Relaxed point defects in Ni4Ga3Zn (R3)

Each is one defect in a periodic cell, named by the atoms that it adds and removes. Nearby atoms may have rearranged, and its site needn't be the most stable one. Unless it was free, the lattice is the bulk crystal's, which may come from another functional.

One Ni vacancy (Ga27Ni35Zn9), relaxed in r2SCAN:
71
Lattice="3.2344 -5.6021 8.0586 -6.4688 0 8.0586 -3.2344 -5.6021 -8.0586" pbc="T T T"
Ni -3.232 -5.592 -7.942
Ga -2.205 -8.009 -3.394
Ga -5.731 -5.21 -3.422
Ga -1.644 -3.505 -3.368
Zn -3.258 -5.549 -2.448
Ni -1.611 -9.461 -1.541
Ni -3.93 -7.866 -1.535
Ni -7.355 -5.067 -1.549
Ni -0.948 -5.071 -1.54
Ni -4.867 -3.868 -1.477
Ni -0.697 -2.251 -1.506
Ga -1.658 -7.23 -0.707
Ga -5.438 -6.162 -0.695
Ga -2.622 -3.396 -0.685
Ni -3.236 -5.598 0.055
Zn -3.22 -9.329 0.322
Zn -6.488 -3.736 0.34
Zn -0.016 -3.74 0.318
Ni -0.897 -8.806 1.126
Ni -4.847 -7.605 1.155
Ni -7.151 -6.022 1.174
Ni -0.69 -6.025 1.173
Ni -4.166 -3.212 1.182
Ni -1.615 -1.983 1.19
Ga -2.603 -7.171 1.982
Ga -4.874 -5.379 1.998
Ga -8.666 -4.296 1.999
Ga -2.208 -4.308 1.996
Ga 0.624 -1.543 2.02
Ga -1.625 -10.929 2.067
Ni -3.258 -9.333 2.771
Ni -6.468 -3.748 2.787
Ni -0.006 -3.749 2.764
Zn -6.436 -7.495 3.003
Zn -0.012 -7.526 3.029
Zn -3.242 -1.871 3.005
Ni -8.024 -5.737 3.847
Ni -3.924 -4.135 3.85
Ni -4.125 -6.951 3.856
Ni -1.614 -5.784 3.856
Ni -0.949 -1.374 3.851
Ga -4.866 -9.107 4.686
Ga -2.16 -8.095 4.689
Ga -5.813 -5.284 4.705
Ga 0.617 -5.269 4.681
Ga -1.651 -3.536 4.693
Ga -5.434 -2.411 4.695
Ni -3.213 -1.83 5.438
Ni -6.456 -7.479 5.454
Ni 0.025 -7.444 5.478
Zn -3.227 -5.607 5.698
Ni -3.921 -7.867 6.546
Ni -4.857 -3.86 6.546
Ni -0.915 -5.062 6.554
Ga -5.83 -9.026 7.348
Ga -1.64 -7.231 7.379
Ga -5.457 -6.161 7.369
Ga 1.032 -6.137 7.408
Ga -2.617 -3.406 7.365
Ga -4.876 -1.62 7.365
Ni -3.248 -5.605 8.14
Ni -4.875 -7.6 9.244
Ni -0.699 -5.996 9.237
Ni -4.164 -3.197 9.219
Ga -2.618 -7.146 10.069
Ga -4.881 -5.367 10.058
Ga -2.225 -4.303 10.05
Ni -4.176 -6.95 11.927
Ni -1.581 -5.728 11.929
Ni -3.927 -4.138 11.923
Zn -3.223 -5.602 13.762

One Zn vacancy (Ga27Ni36Zn8), relaxed in r2SCAN:
71
Lattice="3.2344 -5.6021 8.0586 -6.4688 0 8.0586 -3.2344 -5.6021 -8.0586" pbc="T T T"
Ni -3.248 -5.606 -7.983
Ni -1.688 -5.73 -4.187
Ga -1.704 -3.52 -3.363
Ga -2.212 -7.991 -3.349
Ga -5.774 -5.279 -3.309
Ni -3.319 -5.544 -2.279
Ni -1.618 -9.462 -1.505
Ni -3.933 -7.843 -1.524
Ni -7.419 -5.119 -1.52
Ni -0.979 -5.06 -1.537
Ni -0.745 -2.294 -1.508
Ga -2.774 -3.492 -0.768
Ga -1.679 -7.208 -0.724
Ga -5.362 -6.072 -0.739
Ni -3.21 -5.635 0.194
Zn -3.244 -9.329 0.342
Zn -6.414 -3.724 0.255
Zn -0.025 -3.749 0.324
Ni -0.922 -8.796 1.143
Ni -7.126 -5.983 1.114
Ni -1.628 -2.018 1.149
Ni -4.86 -7.583 1.164
Ni -0.699 -6.024 1.185
Ni -4.139 -3.172 1.21
Ga -1.662 -10.977 1.956
Ga -4.866 -5.353 2.023
Ga -8.655 -4.289 1.955
Ga -2.201 -4.294 2.027
Ga 0.632 -1.532 1.966
Ga -2.608 -7.168 2.057
Ni -3.207 -9.362 2.825
Ni -6.472 -3.726 2.76
Ni 0.011 -3.706 2.777
Zn 0 -7.486 3.011
Zn -6.481 -7.438 3.003
Zn -3.206 -1.839 3.029
Ni -0.672 -9.777 3.805
Ni -4.159 -6.941 3.892
Ni -1.602 -5.741 3.882
Ni -3.933 -4.104 3.883
Ni -0.889 -1.291 3.861
Ga -4.87 -9.106 4.717
Ga -2.188 -8.064 4.75
Ga -5.865 -5.267 4.677
Ga 0.626 -5.245 4.685
Ga -1.644 -3.496 4.687
Ga -5.462 -2.417 4.699
Ni -6.471 -7.456 5.453
Ni 0.006 -7.438 5.458
Ni -3.24 -1.859 5.477
Zn -3.233 -5.586 5.702
Ni -3.945 -7.823 6.55
Ni -4.868 -3.876 6.545
Ni -0.931 -5.075 6.565
Ga -1.647 -7.344 7.337
Ga -5.836 -9.015 7.355
Ga 1.007 -6.172 7.373
Ga -5.478 -6.14 7.387
Ga -2.613 -3.407 7.385
Ga -4.899 -1.66 7.383
Ni -3.22 -5.624 8.133
Ni -4.846 -7.596 9.223
Ni -0.709 -6.021 9.212
Ni -4.15 -3.204 9.236
Ga -2.615 -7.134 10.07
Ga -4.878 -5.363 10.065
Ga -2.193 -4.293 10.069
Ni -4.177 -6.954 11.914
Ni -1.587 -5.731 11.941
Ni -3.92 -4.11 11.915
Zn -3.267 -5.617 13.741

One Ga vacancy (Ga26Ni36Zn9), relaxed in r2SCAN:
71
Lattice="3.2344 -5.6021 8.0586 -6.4688 0 8.0586 -3.2344 -5.6021 -8.0586" pbc="T T T"
Ga -2.201 -8.034 -3.382
Ga -5.861 -5.305 -3.379
Ga -1.67 -3.499 -3.405
Zn -3.276 -5.584 -2.358
Ni -1.636 -9.484 -1.51
Ni -3.93 -7.863 -1.51
Ni -7.429 -5.129 -1.517
Ni -0.994 -5.027 -1.516
Ni -0.737 -2.297 -1.516
Ga -1.637 -7.242 -0.7
Ga -5.449 -6.18 -0.683
Ga -2.805 -3.383 -0.734
Ni -3.22 -5.633 0.098
Ni -0.05 -0.024 0.065
Zn -6.329 -3.718 0.195
Zn -3.238 -9.346 0.337
Zn -0.016 -3.741 0.318
Ni -0.926 -8.821 1.139
Ni -7.146 -5.965 1.136
Ni -4.827 -7.616 1.179
Ni -0.685 -6.023 1.171
Ni -4.135 -3.198 1.223
Ni -1.633 -2.024 1.171
Ga -1.666 -10.983 1.974
Ga -2.588 -7.163 2.049
Ga -4.86 -5.382 2.007
Ga -8.668 -4.291 1.961
Ga -2.194 -4.317 1.999
Ga 0.626 -1.531 1.984
Ni -6.464 -3.746 2.73
Ni -3.209 -9.33 2.829
Ni 0.012 -3.726 2.76
Zn 0.002 -7.497 2.992
Zn -6.46 -7.447 2.999
Zn -3.229 -1.86 3.035
Ni -0.717 -9.756 3.81
Ni -8.108 -5.73 3.845
Ni -4.128 -6.955 3.892
Ni -1.6 -5.75 3.874
Ni -3.92 -4.155 3.88
Ni -0.912 -1.323 3.858
Ga -4.879 -9.116 4.709
Ga -5.864 -5.278 4.687
Ga 0.636 -5.253 4.661
Ga -1.643 -3.5 4.683
Ga -5.454 -2.442 4.666
Ga -2.175 -8.086 4.887
Ni -6.473 -7.466 5.449
Ni 0.026 -7.433 5.434
Ni -3.25 -1.878 5.478
Zn -3.198 -5.634 5.719
Ni -0.948 -5.094 6.542
Ni -4.844 -3.881 6.528
Ni -3.962 -7.825 6.565
Ga -5.844 -9.046 7.347
Ni -1.613 -7.411 7.304
Ga 0.958 -6.211 7.37
Ga -5.483 -6.123 7.37
Ga -2.611 -3.427 7.385
Ga -4.917 -1.669 7.392
Ni -3.186 -5.664 8.136
Ni -4.84 -7.612 9.18
Ni -0.697 -6.036 9.182
Ni -4.144 -3.204 9.235
Ga -2.601 -7.18 9.975
Ga -4.869 -5.373 10.04
Ga -2.183 -4.297 10.059
Ni -4.148 -6.951 11.86
Ni -1.649 -5.749 11.905
Ni -3.91 -4.133 11.889
Zn -3.284 -5.631 13.735
